Relaxed structures from a DFT study of interstitial B in HfZrO4 (P21)

They can include metastable forms and reference structures, such as a clean host or a free molecule. Learned potentials proposed many of the starting structures, and made any amorphous part.

A periodic cell (BHf16O64Zr16, charge +3), relaxed in HSE06:
97
Lattice="-0.0046 0 10.5321 10.0993 0 5.2652 -0.0023 10.1551 5.266" pbc="T T T"
O 2.107 0.606 1.968
Zr 1.178 2.436 2.555
O 2.875 3.232 3.361
O 0.138 1.246 3.901
O 5.227 1.251 3.883
O 0.134 6.353 3.858
O 0.156 3.797 4.054
O 2.835 0.722 4.567
O 7.876 0.671 4.577
O 2.842 5.781 4.653
Hf 3.868 2.511 5.098
Hf 1.095 5.055 5.391
O 2.184 3.272 5.966
O 7.195 3.272 5.998
O 2.138 8.323 5.95
O 9.896 1.25 6.53
O 4.822 1.251 6.514
O 4.799 6.313 6.505
O 4.89 3.786 6.652
O 2.122 0.645 7.207
O 7.209 0.737 7.158
O 7.157 5.779 7.206
O 2.003 5.63 7.412
Zr 1.232 2.515 7.673
Zr 1.107 7.831 7.659
Zr 6.213 2.501 7.761
Zr 6.195 7.607 7.757
Zr 3.984 4.97 8.025
Zr 3.836 0.002 8.093
Zr 8.851 0.002 8.104
Zr 8.832 5.07 8.112
Zr 3.855 10.14 8.077
O 3.005 3.107 8.544
O 7.893 3.238 8.639
O 2.832 8.307 8.617
O 7.889 8.341 8.597
B 1.41 5.427 8.718
O 0.686 4.18 9.047
O 0.309 6.39 9.005
O 5.23 1.253 9.166
O 0.143 1.409 9.169
O 5.104 6.323 9.157
O 5.241 3.813 9.325
O 0.133 8.889 9.301
O 5.183 8.865 9.329
O 2.551 5.652 9.679
O 7.868 0.718 9.84
O 7.847 5.824 9.83
O 2.853 0.709 9.857
Hf 8.868 7.642 10.347
Hf 3.869 2.502 10.37
Hf 8.888 2.525 10.392
Hf 3.829 7.641 10.38
Hf 1.139 0.04 10.678
Hf 6.173 5.079 10.729
Hf 1.15 10.121 10.707
Hf 6.147 10.123 10.715
Hf 1.149 4.944 11.079
O 2.118 8.284 11.233
O 7.166 8.322 11.249
O 2.166 3.182 11.313
O 7.233 3.305 11.304
O 4.772 6.33 11.745
O 9.898 6.383 11.724
O 4.845 1.262 11.785
O 9.905 1.261 11.758
O 9.884 3.8 11.909
O 4.796 8.877 11.925
O 9.825 8.938 11.887
O 4.849 3.797 11.959
O 7.211 0.727 12.464
O 2.185 5.79 12.538
O 7.155 5.795 12.475
Zr 6.232 2.527 13.009
Zr 6.18 7.634 13.003
Zr 1.138 7.652 13.033
Zr 8.911 0.025 13.31
Zr 8.82 5.065 13.253
Zr 3.895 5.045 13.396
O 8.043 3.244 13.93
O 2.854 8.313 13.882
O 7.894 8.304 13.884
O 5.23 6.335 14.421
O 5.262 3.792 14.586
O 0.159 8.938 14.564
O 5.213 8.88 14.577
O 7.986 5.774 15.089
Hf 3.848 7.608 15.629
Hf 8.758 2.367 15.73
Hf 8.87 7.617 15.656
Hf 6.233 5.084 15.964
Hf 6.187 10.135 15.986
O 7.199 8.306 16.512
O 9.859 6.324 17.056
O 9.863 3.741 17.231
O 4.838 8.864 17.217
O 9.866 8.88 17.204

A periodic cell (BHf16O64Zr16, charge +2, net moment 1 μB), relaxed in HSE06:
97
Lattice="-0.0046 0 10.5321 10.0993 0 5.2652 -0.0023 10.1551 5.266" pbc="T T T"
O 2.157 0.727 1.904
Zr 1.181 2.55 2.429
O 2.876 3.24 3.324
O 5.211 1.254 3.806
O 0.213 1.272 3.858
O 0.168 6.348 3.867
O 0.177 3.805 4.03
O 2.86 0.704 4.543
O 7.888 0.73 4.535
O 2.848 5.794 4.57
Hf 3.843 2.523 5.076
Hf 1.162 5.072 5.43
O 7.26 3.269 5.937
O 2.158 3.253 5.969
O 2.173 8.349 5.985
O 4.833 1.205 6.392
O 9.884 1.27 6.472
O 4.852 6.342 6.492
O 4.838 3.792 6.66
O 7.213 0.619 7.142
O 2.187 0.726 7.187
O 2.168 5.787 7.185
O 7.222 5.809 7.178
Zr 6.179 2.368 7.54
Zr 1.152 7.621 7.729
Zr 6.225 7.62 7.716
Zr 1.224 2.528 7.76
Zr 3.835 5.109 8.022
Zr 8.928 5.142 8.044
Zr 3.833 10.139 8.035
O 2.966 3.273 8.61
O 2.844 8.326 8.61
O 7.901 8.342 8.62
O 7.822 3.319 8.684
O 5.135 1.214 9.089
O 0.16 1.263 9.105
O 0.185 6.348 9.136
O 5.213 6.341 9.147
O 0.194 3.804 9.309
O 0.179 8.886 9.315
O 5.204 8.867 9.293
O 5.486 3.772 9.372
B 6.776 3.169 9.623
O 7.94 0.745 9.806
O 2.793 0.754 9.823
O 2.865 5.793 9.824
O 7.889 5.809 9.82
Hf 3.835 7.627 10.347
Hf 3.818 2.47 10.366
Hf 9.143 2.451 10.399
Hf 8.906 7.6 10.368
Hf 6.217 10.076 10.647
Hf 1.167 5.084 10.707
Hf 1.212 10.103 10.706
Hf 6.159 5.304 10.792
O 7.199 3.192 10.963
O 2.176 3.269 11.224
O 7.178 8.252 11.22
O 2.18 8.337 11.261
O 4.864 1.278 11.72
O 9.973 1.235 11.76
O 9.899 6.326 11.753
O 4.785 6.411 11.805
O 9.904 3.774 11.937
O 4.928 3.855 11.924
O 4.86 8.885 11.943
O 9.884 8.871 11.937
O 7.236 0.755 12.414
O 2.141 5.772 12.468
O 7.203 5.787 12.473
Zr 6.177 2.51 13.031
Zr 1.165 7.612 13.017
Zr 6.201 7.65 13.054
Zr 3.846 5.074 13.348
Zr 8.924 5.082 13.349
Zr 3.838 10.111 13.321
Zr 8.922 10.137 13.338
O 7.91 3.248 13.783
O 2.859 8.318 13.894
O 7.918 8.338 13.882
O 5.221 6.331 14.407
O 5.222 3.788 14.588
O 0.163 8.875 14.587
O 5.227 8.864 14.596
O 7.907 5.8 15.085
Hf 8.921 2.524 15.593
Hf 3.855 7.605 15.642
Hf 8.913 7.613 15.634
Hf 6.23 10.153 15.947
Hf 6.214 5.06 15.967
Hf 1.13 10.138 15.964
O 7.234 8.365 16.51
O 9.897 6.353 17.02
O 9.885 3.812 17.214
O 4.86 8.89 17.195
O 9.911 8.874 17.212
Zr 8.894 10.139 18.594

A periodic cell (BHf16O64Zr16, charge +1), relaxed in HSE06:
97
Lattice="-0.0046 0 10.5321 10.0993 0 5.2652 -0.0023 10.1551 5.266" pbc="T T T"
O 2.173 0.739 1.927
Zr 1.167 2.583 2.479
Zr 3.877 0.018 2.772
O 2.873 3.29 3.344
O 5.225 1.278 3.84
O 0.187 1.303 3.856
O 0.303 6.359 3.91
O 0.183 3.843 4.039
O 2.867 0.748 4.546
O 7.908 0.799 4.567
O 2.922 5.819 4.583
Hf 3.887 2.565 5.088
Hf 6.235 0.028 5.421
Hf 1.215 0.069 5.405
Hf 1.206 5.085 5.42
O 7.2 3.228 5.924
O 2.196 3.27 5.966
O 2.208 8.372 5.96
O 4.855 1.289 6.475
O 9.889 1.3 6.506
O 4.848 6.402 6.505
O 4.831 3.828 6.647
O 2.168 0.726 7.196
O 7.201 0.69 7.195
O 7.045 5.561 7.233
O 2.18 5.798 7.192
Zr 1.208 2.595 7.73
Zr 6.24 2.582 7.713
Zr 1.222 7.647 7.705
Zr 6.1 7.517 7.78
Zr 3.874 0.04 8.069
Zr 8.921 0.035 8.063
Zr 3.854 5.073 8.072
Zr 8.866 5.176 8.089
O 8.245 7.423 8.283
O 7.939 3.229 8.582
O 2.886 3.276 8.615
O 2.916 8.344 8.601
O 5.255 1.3 9.136
O 0.192 6.373 9.072
O 0.316 1.389 9.234
O 5.208 6.34 9.173
O 5.233 3.823 9.314
O 0.193 3.883 9.314
O 0.22 8.919 9.318
O 5.274 8.869 9.305
O 2.905 0.721 9.838
O 7.929 0.723 9.831
O 2.85 5.846 9.832
O 7.991 5.673 9.943
Hf 8.91 2.591 10.332
Hf 3.859 2.562 10.368
Hf 3.839 7.641 10.392
Hf 8.989 7.58 10.374
Hf 1.16 0.037 10.697
Hf 6.196 0.092 10.678
Hf 1.186 5.093 10.716
Hf 6.224 5.078 10.716
O 7.259 8.341 11.113
O 2.176 3.299 11.245
O 7.218 3.296 11.234
O 2.111 8.392 11.247
O 4.83 1.306 11.742
O 9.962 1.335 11.71
O 9.937 6.372 11.742
O 4.854 6.382 11.755
O 4.852 3.846 11.933
O 9.933 3.839 11.928
O 4.869 8.91 11.93
O 9.939 8.908 11.95
O 7.184 0.868 12.368
O 2.183 5.846 12.469
O 7.204 5.807 12.484
Zr 6.214 2.598 12.988
Zr 1.177 7.638 13.039
Zr 6.226 7.631 12.971
Zr 8.884 0.408 13.334
Zr 3.867 5.118 13.337
Zr 8.921 5.07 13.297
O 7.979 3.219 13.842
O 7.926 8.326 13.869
O 2.88 8.355 13.865
O 5.252 6.389 14.391
O 5.239 3.825 14.564
O 5.279 8.908 14.59
O 0.086 8.956 14.573
O 7.931 5.778 15.098
Hf 9.006 7.555 15.493
Hf 3.881 7.649 15.608
Hf 8.963 2.619 15.672
Hf 6.218 5.063 15.955
O 7.429 8.268 16.699
O 9.933 6.368 16.985
O 9.895 3.859 17.217
O 4.945 8.918 17.185
O 9.697 8.836 17.279
B 8.348 8.519 17.89

A periodic cell (BHf16O64Zr16, net moment 1 μB), relaxed in HSE06:
97
Lattice="-0.0046 0 10.5321 10.0993 0 5.2652 -0.0023 10.1551 5.266" pbc="T T T"
O 2.028 0.508 1.933
Zr 1.188 2.438 2.402
Zr 3.891 0.179 2.775
O 2.796 3.529 3.352
O 0.204 6.341 3.835
O 0.167 1.278 3.858
O 5.458 1.205 4.002
O 0.173 3.802 4.06
O 2.863 0.812 4.54
O 8.01 0.672 4.594
O 2.877 5.882 4.586
Hf 3.953 2.515 5.096
Hf 1.187 0.015 5.417
Hf 1.191 5.069 5.426
O 2.155 8.296 5.933
O 2.235 3.28 5.953
O 7.252 3.259 5.982
O 4.863 1.255 6.484
O 9.885 1.267 6.479
O 4.866 6.359 6.495
O 4.914 3.808 6.732
O 2.172 0.71 7.182
O 7.227 0.703 7.206
O 2.173 5.776 7.203
O 7.246 5.808 7.21
Zr 1.188 2.543 7.703
Zr 1.22 7.636 7.726
Zr 6.224 7.652 7.742
Zr 6.24 2.524 7.754
Zr 8.954 5.07 8.043
Zr 8.943 0.002 8.057
Zr 3.868 5.072 8.08
O 2.884 3.227 8.584
O 7.887 3.298 8.646
O 7.943 8.332 8.604
O 2.877 8.351 8.614
O 0.211 1.28 9.107
O 5.201 1.279 9.073
O 0.186 6.361 9.111
O 5.252 6.351 9.117
O 0.175 3.826 9.285
O 0.191 8.897 9.311
O 5.236 8.895 9.305
O 5.183 3.82 9.443
O 2.87 0.655 9.829
O 7.912 0.774 9.804
O 2.86 5.815 9.815
O 7.939 5.818 9.822
Hf 3.811 2.463 10.329
Hf 3.876 7.628 10.322
Hf 8.966 7.615 10.346
Hf 8.901 2.563 10.371
Hf 1.175 5.068 10.679
Hf 6.308 5.115 10.656
Hf 6.28 10.12 10.715
O 2.069 3.211 11.124
O 7.259 8.287 11.231
O 2.216 8.39 11.232
O 7.155 3.305 11.278
O 4.981 1.231 11.647
O 9.922 1.28 11.723
O 4.878 6.291 11.744
O 9.917 6.33 11.728
O 9.913 3.804 11.926
O 4.897 8.86 11.93
O 9.893 8.868 11.915
O 4.469 3.599 12.172
O 2.187 5.841 12.417
O 7.262 0.711 12.463
O 7.212 5.78 12.469
Zr 1.199 7.632 12.974
Zr 6.275 7.632 12.993
Zr 6.208 2.476 13.06
B 3.652 2.721 13.064
Zr 8.937 0.002 13.329
Zr 8.927 5.078 13.331
Zr 3.876 10.138 13.295
Zr 3.871 5.317 13.407
O 2.933 8.275 13.84
O 7.915 3.244 13.886
O 7.934 8.352 13.886
O 5.285 6.43 14.441
O 0.215 8.871 14.547
O 5.227 3.889 14.619
O 5.254 8.923 14.566
O 7.932 5.802 15.096
Hf 8.924 2.541 15.612
Hf 8.943 7.611 15.625
Hf 3.901 7.682 15.677
Hf 1.145 10.12 15.947
Hf 6.274 10.128 15.933
Hf 6.256 5.09 16.009
O 7.245 8.334 16.502
O 9.925 6.349 16.999
O 9.906 3.801 17.198
O 4.86 8.915 17.205
O 9.929 8.892 17.183

A periodic cell (BHf16O64Zr16, charge -1), relaxed in HSE06:
97
Lattice="-0.0046 0 10.5321 10.0993 0 5.2652 -0.0023 10.1551 5.266" pbc="T T T"
O 1.978 0.389 1.964
Zr 1.29 2.404 2.367
Zr 3.872 0.185 2.75
O 2.805 3.521 3.385
O 0.202 6.344 3.823
O 0.186 1.29 3.865
O 5.512 1.204 4.051
O 0.155 3.82 4.078
O 2.869 0.806 4.516
O 8.035 0.652 4.614
O 2.876 5.883 4.58
Hf 3.975 2.515 5.021
Hf 1.182 0.026 5.416
Hf 1.197 5.057 5.423
O 2.138 8.262 5.91
O 2.238 3.271 5.955
O 7.259 3.267 5.993
O 4.859 1.264 6.503
O 9.904 1.264 6.466
O 4.866 6.369 6.491
O 4.926 3.825 6.731
O 2.172 0.701 7.184
O 7.238 0.712 7.214
O 2.172 5.766 7.208
O 7.251 5.816 7.218
Zr 1.202 2.548 7.696
Zr 1.217 7.639 7.712
Zr 6.213 7.66 7.745
Zr 6.221 2.53 7.76
Zr 3.888 0.002 8.041
Zr 8.966 5.055 8.039
Zr 8.972 0.026 8.055
Zr 3.866 5.062 8.086
O 2.894 3.216 8.587
O 2.884 8.314 8.605
O 7.936 8.331 8.601
O 7.879 3.295 8.651
O 0.219 1.284 9.103
O 5.205 1.285 9.101
O 0.175 6.37 9.1
O 5.251 6.35 9.114
O 0.17 3.837 9.273
O 0.197 8.905 9.304
O 5.233 8.897 9.306
O 5.177 3.822 9.454
O 7.927 0.77 9.809
O 2.856 5.813 9.818
O 7.934 5.812 9.825
O 2.868 0.652 9.868
Hf 3.878 7.625 10.318
Hf 8.96 7.603 10.339
Hf 3.79 2.472 10.387
Hf 8.907 2.57 10.37
Hf 1.155 5.084 10.672
Hf 6.306 5.105 10.664
Hf 6.284 10.118 10.738
O 2.025 3.245 11.07
O 7.249 8.268 11.225
O 2.213 8.392 11.218
O 7.162 3.311 11.286
O 4.992 1.236 11.674
O 9.924 1.284 11.723
O 4.875 6.289 11.74
O 9.918 6.321 11.717
O 9.916 3.802 11.93
O 4.894 8.866 11.94
O 9.868 8.858 11.901
O 4.464 3.604 12.156
O 2.188 5.847 12.418
O 7.263 0.704 12.468
O 7.211 5.786 12.475
Zr 1.197 7.638 12.966
Zr 6.273 7.634 12.996
Zr 6.154 2.487 13.079
B 3.647 2.661 13.059
Zr 8.931 0.013 13.331
Zr 8.918 5.063 13.329
Zr 3.876 5.302 13.402
O 2.924 8.298 13.839
O 7.911 3.247 13.905
O 7.932 8.368 13.881
O 5.275 6.441 14.434
O 0.208 8.863 14.536
O 5.262 3.919 14.615
O 5.257 8.932 14.568
O 7.928 5.82 15.097
Hf 8.933 2.548 15.616
Hf 8.94 7.624 15.616
Hf 3.901 7.683 15.662
Hf 1.124 10.101 15.934
Hf 6.283 10.138 15.938
Hf 6.261 5.1 16.021
O 7.239 8.335 16.499
O 9.92 6.367 16.993
O 9.903 3.813 17.187
O 4.849 8.921 17.194
O 9.927 8.903 17.175

A periodic cell (BHf16O64Zr16, charge +3), relaxed in DD-RSH-CAM:
97
Lattice="-0.0046 0 10.5321 10.0993 0 5.2652 -0.0023 10.1551 5.266" pbc="T T T"
O 2.134 0.635 1.95
Zr 1.186 2.42 2.56
O 2.855 3.256 3.384
O 0.12 6.342 3.839
O 0.124 1.236 3.883
O 5.212 1.239 3.862
O 0.141 3.789 4.076
O 2.813 0.742 4.546
O 7.853 0.688 4.552
O 2.823 5.8 4.643
Hf 3.861 2.497 5.1
Hf 1.093 5.044 5.394
O 2.202 3.292 5.988
O 7.215 3.292 6.018
O 2.157 8.336 5.97
O 4.84 1.239 6.495
O 9.915 1.241 6.511
O 4.807 6.301 6.489
O 4.909 3.772 6.671
O 7.24 0.77 7.135
O 2.151 0.678 7.188
O 7.178 5.801 7.186
O 1.988 5.628 7.428
Zr 1.232 2.516 7.681
Zr 1.107 7.822 7.662
Zr 6.217 2.49 7.766
Zr 6.199 7.592 7.758
Zr 3.974 4.95 8.019
Zr 8.83 5.059 8.107
Zr 3.854 10.127 8.075
O 2.994 3.124 8.559
O 2.818 8.33 8.632
O 7.868 8.366 8.61
O 7.869 3.267 8.658
B 1.395 5.44 8.726
O 0.292 6.381 8.97
O 5.215 1.24 9.145
O 0.687 4.188 9.052
O 5.079 6.315 9.135
O 0.13 1.402 9.152
O 5.222 3.807 9.343
O 0.123 8.877 9.312
O 5.17 8.855 9.347
O 2.509 5.672 9.668
O 2.837 0.72 9.839
O 7.849 0.741 9.818
O 7.821 5.846 9.806
Hf 8.865 7.628 10.343
Hf 3.87 2.484 10.371
Hf 8.885 2.515 10.397
Hf 3.829 7.63 10.383
Hf 1.146 0.025 10.676
Hf 6.177 5.065 10.729
Hf 1.151 10.115 10.708
Hf 6.153 10.109 10.712
Hf 1.161 4.927 11.085
O 2.194 3.188 11.335
O 7.249 3.323 11.32
O 2.139 8.309 11.254
O 7.19 8.345 11.268
O 9.917 1.253 11.745
O 4.792 6.32 11.73
O 9.903 6.378 11.698
O 4.865 1.251 11.769
O 9.891 3.791 11.924
O 4.809 8.865 11.942
O 9.84 8.934 11.905
O 4.868 3.788 11.984
O 7.237 0.752 12.443
O 2.207 5.807 12.527
O 7.175 5.819 12.458
Zr 6.235 2.513 13.012
Zr 1.134 7.641 13.037
Zr 6.183 7.626 13.007
Zr 8.817 5.054 13.247
Zr 8.91 0.016 13.305
Zr 3.894 5.029 13.397
Zr 3.832 10.142 13.353
Zr 8.847 10.148 13.367
O 8.029 3.264 13.95
O 2.829 8.335 13.898
O 7.871 8.335 13.898
O 5.215 6.325 14.404
O 5.247 3.781 14.605
O 0.144 8.929 14.575
O 5.199 8.869 14.593
O 7.964 5.797 15.068
Hf 3.845 7.594 15.627
Hf 8.754 2.351 15.734
Hf 8.868 7.605 15.658
Hf 6.236 5.072 15.965
Hf 6.194 10.122 15.981
O 7.217 8.326 16.526
O 9.877 6.319 17.038
O 4.854 8.852 17.234
O 9.881 8.872 17.216
O 9.88 3.729 17.253

A periodic cell (BHf16O64Zr16, charge +2, net moment 1 μB), relaxed in DD-RSH-CAM:
97
Lattice="-0.0046 0 10.5321 10.0993 0 5.2652 -0.0023 10.1551 5.266" pbc="T T T"
O 2.181 0.753 1.889
Zr 1.186 2.54 2.435
O 2.85 3.269 3.342
O 5.191 1.244 3.777
O 0.193 1.266 3.836
O 0.153 6.338 3.847
O 0.156 3.8 4.049
O 2.839 0.722 4.524
O 7.868 0.751 4.512
O 2.829 5.814 4.554
Hf 3.834 2.511 5.075
Hf 1.169 5.054 5.429
O 7.276 3.284 5.945
O 2.176 3.272 5.988
O 2.194 8.368 6.009
O 4.857 1.2 6.364
O 9.903 1.264 6.452
O 4.864 6.334 6.484
O 4.851 3.784 6.676
O 7.239 0.639 7.123
O 2.21 0.751 7.17
O 2.188 5.811 7.173
O 7.242 5.833 7.164
Zr 6.184 2.354 7.535
Zr 1.156 7.609 7.737
Zr 6.229 7.609 7.725
Zr 1.226 2.516 7.762
Zr 3.834 5.098 8.014
Zr 8.925 5.132 8.037
Zr 3.827 10.125 8.03
O 2.949 3.292 8.622
O 2.821 8.351 8.631
O 7.875 8.373 8.639
O 7.79 3.337 8.681
O 5.115 1.203 9.06
O 0.142 1.254 9.081
O 0.171 6.338 9.12
O 5.201 6.327 9.137
O 0.178 3.797 9.325
O 0.164 8.878 9.335
O 5.185 8.856 9.312
O 5.479 3.758 9.398
B 6.77 3.174 9.618
O 2.769 0.772 9.803
O 7.927 0.754 9.793
O 2.846 5.812 9.806
O 7.873 5.834 9.803
Hf 9.132 2.436 10.403
Hf 3.811 2.454 10.358
Hf 3.827 7.614 10.352
Hf 8.902 7.588 10.37
Hf 6.228 10.059 10.645
Hf 1.172 5.072 10.707
Hf 1.217 10.092 10.702
Hf 6.168 5.295 10.792
O 7.205 3.211 10.947
O 2.196 3.286 11.241
O 7.2 8.274 11.241
O 2.203 8.359 11.288
O 9.993 1.226 11.739
O 4.885 1.274 11.693
O 9.915 6.315 11.738
O 4.802 6.41 11.791
O 9.911 3.759 11.954
O 4.946 3.853 11.957
O 4.88 8.88 11.969
O 9.901 8.859 11.961
O 7.261 0.784 12.396
O 2.162 5.797 12.453
O 7.223 5.806 12.458
Zr 6.177 2.498 13.037
Zr 1.17 7.6 13.025
Zr 6.205 7.641 13.064
Zr 3.845 5.065 13.346
Zr 8.922 5.071 13.347
Zr 3.832 10.097 13.312
Zr 8.919 10.124 13.337
O 7.891 3.272 13.788
O 2.838 8.342 13.916
O 7.897 8.361 13.902
O 5.206 6.322 14.393
O 5.205 3.779 14.608
O 0.145 8.87 14.608
O 5.217 8.852 14.614
O 7.891 5.816 15.069
Hf 8.914 2.508 15.589
Hf 3.85 7.592 15.647
Hf 8.907 7.599 15.638
Hf 6.241 10.136 15.95
Hf 6.217 5.05 15.965
Hf 1.137 10.125 15.965
O 7.255 8.381 16.534
O 9.908 6.341 17.009
O 9.905 3.803 17.235
O 4.875 8.88 17.217
O 9.928 8.862 17.235
Zr 8.89 10.129 18.588

A periodic cell (BHf16O64Zr16, charge +1), relaxed in DD-RSH-CAM:
97
Lattice="-0.0046 0 10.5321 10.0993 0 5.2652 -0.0023 10.1551 5.266" pbc="T T T"
O 2.197 0.766 1.912
Zr 1.169 2.572 2.485
Zr 3.878 0.01 2.767
O 2.848 3.314 3.364
O 0.17 1.294 3.84
O 5.213 1.267 3.821
O 0.287 6.344 3.888
O 0.163 3.829 4.062
O 2.851 0.767 4.529
O 7.896 0.821 4.543
O 2.9 5.838 4.564
Hf 3.884 2.551 5.091
Hf 6.243 0.016 5.419
Hf 1.221 0.058 5.398
Hf 1.205 5.073 5.414
O 7.213 3.241 5.941
O 2.218 3.293 5.984
O 2.231 8.392 5.98
O 4.872 1.278 6.456
O 9.908 1.291 6.492
O 4.862 6.389 6.481
O 4.847 3.815 6.67
O 7.226 0.713 7.179
O 2.191 0.753 7.18
O 7.061 5.582 7.211
O 2.2 5.822 7.174
Zr 1.216 2.586 7.733
Zr 6.244 2.563 7.715
Zr 1.226 7.636 7.708
Zr 6.1 7.491 7.769
Zr 3.871 0.024 8.065
Zr 8.922 0.022 8.059
Zr 3.844 5.053 8.069
Zr 8.858 5.171 8.092
O 8.23 7.437 8.283
O 2.862 3.298 8.638
O 7.916 3.256 8.599
O 2.897 8.371 8.617
O 5.244 1.284 9.118
O 5.186 6.325 9.147
O 0.17 6.371 9.051
O 0.311 1.386 9.224
O 5.214 3.811 9.334
O 0.171 3.881 9.338
O 0.206 8.915 9.335
O 5.267 8.852 9.318
O 2.89 0.74 9.82
O 7.911 0.741 9.815
O 2.827 5.866 9.815
O 7.971 5.69 9.928
Hf 8.901 2.576 10.333
Hf 3.854 2.546 10.374
Hf 3.837 7.629 10.393
Hf 8.987 7.573 10.365
Hf 1.164 0.028 10.697
Hf 6.198 0.079 10.678
Hf 1.187 5.083 10.72
Hf 6.225 5.063 10.716
O 7.278 8.361 11.125
O 2.193 3.319 11.263
O 7.239 3.32 11.256
O 2.13 8.413 11.261
O 4.85 1.295 11.721
O 9.976 1.324 11.7
O 4.871 6.374 11.735
O 9.956 6.365 11.718
O 4.887 8.902 11.947
O 4.866 3.836 11.956
O 9.947 3.83 11.953
O 9.958 8.9 11.972
O 7.206 0.895 12.347
O 7.226 5.834 12.466
O 2.204 5.871 12.453
Zr 6.213 2.587 12.995
Zr 1.175 7.623 13.037
Zr 6.23 7.619 12.976
Zr 8.884 0.404 13.324
Zr 3.859 5.102 13.333
Zr 8.915 5.061 13.295
O 7.953 3.251 13.863
O 2.857 8.375 13.879
O 7.906 8.352 13.888
O 5.233 6.376 14.366
O 5.219 3.815 14.582
O 0.089 8.948 14.598
O 5.259 8.899 14.61
O 7.909 5.802 15.083
Hf 9.002 7.547 15.495
Hf 3.875 7.635 15.605
Hf 8.958 2.61 15.683
Hf 6.223 5.046 15.954
O 7.453 8.29 16.717
O 9.939 6.361 16.971
O 9.908 3.849 17.24
O 4.961 8.908 17.205
O 9.712 8.82 17.296
B 8.352 8.524 17.894

A periodic cell (BHf16O64Zr16, net moment 1 μB), relaxed in DD-RSH-CAM:
97
Lattice="-0.0046 0 10.5321 10.0993 0 5.2652 -0.0023 10.1551 5.266" pbc="T T T"
O 2.04 0.508 1.919
Zr 1.193 2.414 2.393
Zr 3.887 0.165 2.773
O 2.792 3.521 3.348
O 0.154 1.269 3.839
O 0.191 6.335 3.813
O 5.457 1.187 3.985
O 0.151 3.806 4.089
O 2.855 0.813 4.524
O 7.997 0.692 4.579
O 2.859 5.892 4.559
Hf 3.948 2.5 5.107
Hf 1.188 0.001 5.416
Hf 1.194 5.06 5.426
O 2.17 8.301 5.944
O 2.252 3.296 5.96
O 7.275 3.278 6.001
O 4.878 1.248 6.473
O 9.904 1.256 6.453
O 4.884 6.351 6.476
O 4.935 3.799 6.76
O 2.194 0.737 7.164
O 7.25 0.728 7.189
O 2.195 5.796 7.188
O 7.268 5.831 7.195
Zr 1.193 2.528 7.705
Zr 1.224 7.624 7.728
Zr 6.225 7.642 7.746
Zr 6.255 2.509 7.757
Zr 8.957 5.06 8.038
Zr 3.866 5.06 8.08
O 2.866 3.249 8.596
O 2.857 8.371 8.627
O 7.917 8.362 8.62
O 7.869 3.325 8.665
O 0.199 1.272 9.083
O 5.184 1.283 9.061
O 5.238 6.34 9.101
O 0.167 6.355 9.088
O 0.158 3.822 9.306
O 0.175 8.891 9.329
O 5.223 8.874 9.324
O 5.161 3.823 9.473
O 2.853 0.677 9.813
O 7.891 0.795 9.787
O 2.838 5.83 9.799
O 7.924 5.841 9.8
Hf 3.81 2.458 10.33
Hf 3.866 7.614 10.322
Hf 8.961 7.606 10.348
Hf 8.899 2.553 10.374
Hf 6.314 5.112 10.649
Hf 1.172 5.059 10.677
Hf 6.279 10.11 10.708
O 2.081 3.224 11.138
O 7.279 8.305 11.246
O 2.231 8.406 11.245
O 7.166 3.324 11.294
O 4.984 1.223 11.646
O 9.94 1.274 11.702
O 4.888 6.274 11.729
O 9.933 6.321 11.707
O 9.928 3.794 11.948
O 9.907 8.857 11.933
O 4.911 8.849 11.952
O 4.464 3.574 12.2
O 7.284 0.743 12.448
O 7.243 5.812 12.448
O 2.205 5.864 12.406
Zr 1.197 7.625 12.98
Zr 6.284 7.625 12.995
Zr 6.221 2.462 13.061
B 3.649 2.72 13.077
Zr 8.923 5.066 13.327
Zr 3.873 10.13 13.294
Zr 8.942 10.147 13.319
Zr 3.87 5.312 13.393
O 7.897 3.264 13.898
O 2.902 8.317 13.86
O 7.912 8.38 13.902
O 5.265 6.428 14.413
O 5.215 3.873 14.646
O 0.195 8.861 14.561
O 5.236 8.923 14.588
O 7.907 5.826 15.077
Hf 8.923 2.528 15.614
Hf 8.935 7.602 15.627
Hf 3.9 7.669 15.675
Hf 1.153 10.104 15.942
Hf 6.276 10.118 15.936
Hf 6.262 5.076 16.014
O 7.266 8.36 16.524
O 9.938 6.344 16.978
O 9.922 3.792 17.216
O 4.873 8.903 17.218
O 9.946 8.887 17.203
Zr 8.93 10.147 18.594
